Relaxed structures: amorphous Zn39Sn28Hf25In8 oxide

A learned potential made each cell by melting and quenching, and DFT then relaxed it at 0 K.

A cell of the glass, with its volume free (Hf10In4O63Sn11Zn15), relaxed in r2SCAN+rVV10:
103
Lattice="10.9565 0 0 0 10.9565 0 0 0 10.9565" pbc="T T T"
O 8.806 10.652 0.046
O 7.597 4.329 0.219
O 4.87 5.402 0.201
O 6.095 9.923 0.166
O 2.229 2.982 0.305
O 9.237 2.101 0.411
O 5.25 2.277 0.637
Sn 0.014 6.819 0.642
Zn 3.339 6.456 1.011
O 9.547 8.435 0.982
O 4.052 8.262 1.061
O 6.873 7.516 1.165
O 1.184 8.636 1.166
O 0.115 0.241 1.445
Sn 9.379 3.812 1.424
Sn 6.617 5.57 1.425
Hf 1.58 1.542 1.619
O 3.139 0.163 1.786
Hf 8.684 0.727 1.988
O 0.203 3.114 2.212
O 6.841 0.383 2.323
O 8.449 5.358 2.379
Hf 2.851 9.123 2.434
In 4.993 1.291 2.516
Zn 5.625 8.205 2.485
O 10.785 6.575 2.609
O 8.532 2.579 2.797
Zn 10.408 8.798 2.792
O 2.904 6.938 2.89
O 5.658 6.227 3.03
O 5.144 3.359 3.417
O 9.512 10.619 3.537
O 1.726 1.49 3.593
O 4.506 9.239 3.644
O 2.236 4.436 3.724
Zn 1.361 6.189 3.766
O 8.745 8.173 3.831
O 1.238 9.141 3.815
In 4.099 5.251 3.864
Sn 9.194 6.242 4.064
Hf 0.77 3.196 4.232
Zn 0.407 0.167 4.353
Zn 8.43 3.463 4.516
O 10.128 4.433 4.545
O 4.631 0.995 4.576
O 7.732 5.318 5.063
O 10.872 6.744 5.208
O 10.663 1.794 5.267
Sn 5.287 2.71 5.333
Sn 8.86 9.598 5.254
Zn 4.702 10.187 5.293
O 7.285 2.454 5.573
Sn 1.09 8.345 5.749
O 2.508 6.613 5.757
O 4.39 4.474 5.888
O 10.73 9.919 5.855
O 7.351 10.564 6.092
O 1.313 3.766 6.291
O 2.757 9.3 6.322
O 5.86 7.707 6.438
Zn 10.81 5.146 6.543
Zn 6.79 6.051 6.476
Zn 3.993 7.723 6.596
O 8.451 8.095 6.632
Hf 2.792 5.032 7.122
In 0.38 1.778 7.196
O 4.952 10.071 7.219
O 2.33 1.112 7.275
Sn 7.41 1.464 7.292
O 5.398 2.133 7.258
O 9.39 0.935 7.596
O 0.512 7.933 7.574
Hf 6.766 9.137 7.64
O 9.361 5.514 7.743
Sn 3.118 10.404 8.04
O 3.629 6.56 8.229
Zn 3.754 2.174 8.257
O 6.507 5.251 8.267
O 1.124 5.428 8.309
Hf 9.609 7.521 8.272
O 6.945 0.167 8.724
O 8.017 2.737 8.861
O 3.139 3.868 8.897
O 8.511 9.102 8.889
Zn 1.848 7.365 8.986
O 0.002 2.796 9.058
Hf 8.139 4.799 9.215
Zn 5.228 6.304 9.291
O 6.052 8.111 9.303
O 2.835 9.021 9.405
O 0.24 0.125 9.539
O 3.912 0.665 9.473
Sn 9.487 1.288 9.582
Hf 1.211 4.173 9.9
O 8.464 6.746 9.889
O 0.018 7.903 9.894
In 5.824 0.813 10.313
Zn 4.535 9.019 10.347
Hf 7.707 8.723 10.734
Zn 4.075 3.588 10.862
O 10.378 4.904 10.933
O 1.789 5.984 10.931
Sn 10.876 9.757 10.939

A cell of the glass, with its volume free (Hf9In4O61Sn11Zn15), relaxed in r2SCAN+rVV10:
100
Lattice="10.8642 0 0 0 10.8642 0 0 0 10.8642" pbc="T T T"
Zn 1.162 2.46 0.02
In 5.621 9.186 0.287
O 9.058 0.592 0.352
O 4.421 1.916 0.422
O 9.612 3.703 0.493
Hf 2.435 8.591 0.63
Zn 4.494 3.794 0.651
O 4.106 5.821 0.723
O 1.352 6.736 0.712
Hf 7.678 4.498 0.834
O 8.026 9.18 0.9
O 8.602 6.411 0.961
O 2.37 3.787 1.078
O 3.837 10.026 1.074
O 1.038 9.891 1.344
O 6.197 10.856 1.654
O 0.496 1.907 1.771
O 5.881 4.405 1.983
O 5.928 7.699 2.016
Sn 8.143 0.075 2.064
Sn 4.397 0.816 2.116
Sn 7.962 7.729 2.239
Zn 9.704 2.913 2.321
O 3.108 7.726 2.474
Zn 1.441 6.518 2.583
Hf 4.603 6.13 2.721
O 8.284 4.43 2.825
Sn 0.843 0.199 2.95
O 2.648 1.377 2.988
Hf 1.827 3.274 3.009
O 9.769 10.369 3.112
O 8.196 1.781 3.222
O 0 4.066 3.422
O 2.908 5.162 3.366
O 5.264 2.152 3.483
Zn 5.594 9.041 3.6
O 7.46 9.449 3.698
Hf 6.804 3.521 3.848
O 8.541 7.119 4.006
O 4.399 10.471 3.978
Zn 9.606 5.499 4.095
Zn 3.055 8.771 4.237
O 0.158 1.58 4.323
O 0.591 6.548 4.261
O 1.425 9.7 4.277
O 5.883 5.287 4.379
O 4.625 7.526 4.474
Zn 9.264 0.762 4.631
O 1.89 3.584 5.052
Hf 4.986 1.133 5.307
O 8.835 4.003 5.44
Zn 0.553 8.417 5.394
Sn 8.313 8.688 5.405
Hf 10.807 3.193 5.535
Sn 2.025 5.626 5.457
O 6.636 2.44 5.643
Sn 5.351 6.45 6.032
O 2.225 7.561 6.149
O 8.964 10.523 6.157
O 3.764 5.174 6.297
O 9.807 7.779 6.263
O 6.701 8.062 6.403
O 6.058 10.668 6.442
O 3.803 2.008 6.488
O 0.442 4.947 6.63
O 10.74 1.899 6.945
In 7.673 3.89 7.242
Zn 7.122 1.142 7.269
O 0.811 9.517 7.297
O 6.154 5.236 7.407
In 4.415 3.617 7.575
O 4.536 7.434 7.671
Sn 10.389 0.189 7.772
O 3.764 9.882 7.785
Hf 5.591 9.277 7.879
Zn 10.356 8.169 8.105
Hf 2.511 8.389 8.137
O 6.163 2.596 8.266
O 8.564 1.069 8.479
Sn 10.856 5.15 8.541
O 9.263 3.831 8.574
O 1.727 6.407 8.788
O 9.67 6.638 8.943
O 9.658 9.64 9.119
O 3.959 4.516 9.42
In 5.16 6.332 9.45
O 6.576 8.09 9.494
O 6.142 10.598 9.487
O 0.168 1.238 9.626
O 1.094 3.987 9.674
O 1.483 9.074 9.766
Zn 8.107 6.939 9.946
Zn 8.038 10.274 9.864
Zn 5.857 1.673 10.003
Sn 9.179 2.286 9.998
O 6.837 5.397 10.144
O 3.877 8.051 10.068
Sn 2.352 5.354 10.504
Zn 0.053 10.327 10.604
O 7.322 2.651 10.85

A cell of the glass, with its volume free (Hf10In4O63Sn11Zn15), relaxed in r2SCAN+rVV10:
103
Lattice="10.8389 0 0 0 10.8389 0 0 0 10.8389" pbc="T T T"
O 9.871 5.943 0.035
Zn 9.625 9.295 0.14
O 2.277 0.207 0.426
Hf 9.946 1.634 0.36
Zn 4.657 4.709 0.354
Sn 0.577 4.611 0.512
In 7.971 4.874 0.564
O 6.27 6.276 0.804
O 2.04 3.277 0.909
O 6.111 3.5 0.892
O 6.42 0.646 1.134
O 0.308 8.643 1.291
O 5.763 9.053 1.333
Hf 4.434 10.801 1.311
O 9.989 3.526 1.519
O 8.452 8.519 1.518
O 8.909 0.412 1.623
O 0.537 1.192 2.012
O 0.886 5.917 2.11
Sn 1.292 10.14 2.071
O 3.841 4.683 2.175
In 9.884 7.156 2.32
Hf 7.33 10.012 2.288
O 4.05 1.829 2.429
Zn 2.136 2.287 2.598
O 8.329 5.691 2.558
Zn 6.257 6.801 2.678
O 3.123 9.98 2.694
O 4.059 7.274 2.833
Hf 5.269 3.444 2.881
Hf 2.667 5.926 3.119
Zn 9.877 0.531 3.348
O 5.504 10.659 3.295
O 7.175 2.994 3.477
Zn 10.412 3.564 3.461
O 1.499 3.658 3.829
O 5.916 5.261 3.814
O 6.605 8.296 3.912
O 0.418 10.146 3.884
In 4.451 8.914 3.978
O 8.14 10.442 4.172
Zn 4.468 0.987 4.413
Sn 7.735 4.744 4.383
O 9.618 7.829 4.408
Zn 7.629 1.476 4.518
O 9.555 2.041 4.455
O 1.755 7.69 4.611
O 4.531 3.144 4.824
O 9.657 4.786 4.826
O 2.63 1.3 4.952
O 3.042 5.365 5.01
Sn 7.95 8.73 5.378
Sn 0.232 8.899 5.398
Hf 2.487 3.326 5.575
O 3.977 9.788 5.772
O 6.216 1.382 5.882
Zn 10.211 1.731 6.173
O 7.189 4.198 6.343
Zn 9.66 6.01 6.268
Sn 2.142 6.64 6.251
O 7.855 6.893 6.31
O 9.458 9.61 6.509
O 0.992 2.464 6.699
Sn 5.435 3.201 6.724
Hf 2.755 0.429 6.818
O 1.125 10.075 6.772
O 0.289 7.211 6.896
O 6.784 9.545 6.925
O 3.645 2.34 7.151
O 1.995 4.804 7.223
Zn 4.809 8.809 7.367
Sn 7.164 0.664 7.506
O 8.857 1.739 7.508
O 4.883 5.025 7.516
O 3.342 7.289 7.663
In 6.73 5.98 7.801
O 9.886 5.101 8.046
Zn 0.462 3.728 8.105
Zn 10.503 10.025 8.241
O 3.852 10.195 8.246
O 6.296 2.344 8.38
Zn 8.413 3.473 8.444
O 1.874 0.805 8.744
Sn 3.26 5.473 8.739
O 5.958 7.771 8.859
Zn 7.489 8.998 8.868
Hf 10.589 6.825 9.089
O 0.923 8.575 9.23
O 9.136 8.199 9.267
O 7.061 0 9.381
O 7.421 4.875 9.359
Sn 2.411 9.814 9.577
O 3.654 3.752 9.655
O 1.368 5.659 9.715
O 0.412 2.931 9.898
O 10.16 0.047 9.962
Hf 2.568 2.152 10.139
Hf 6.398 1.853 10.427
O 8.353 2.576 10.411
O 3.896 6.32 10.411
O 4.408 1.336 10.526
Sn 5.224 7.733 10.776
O 3.808 9.142 10.799
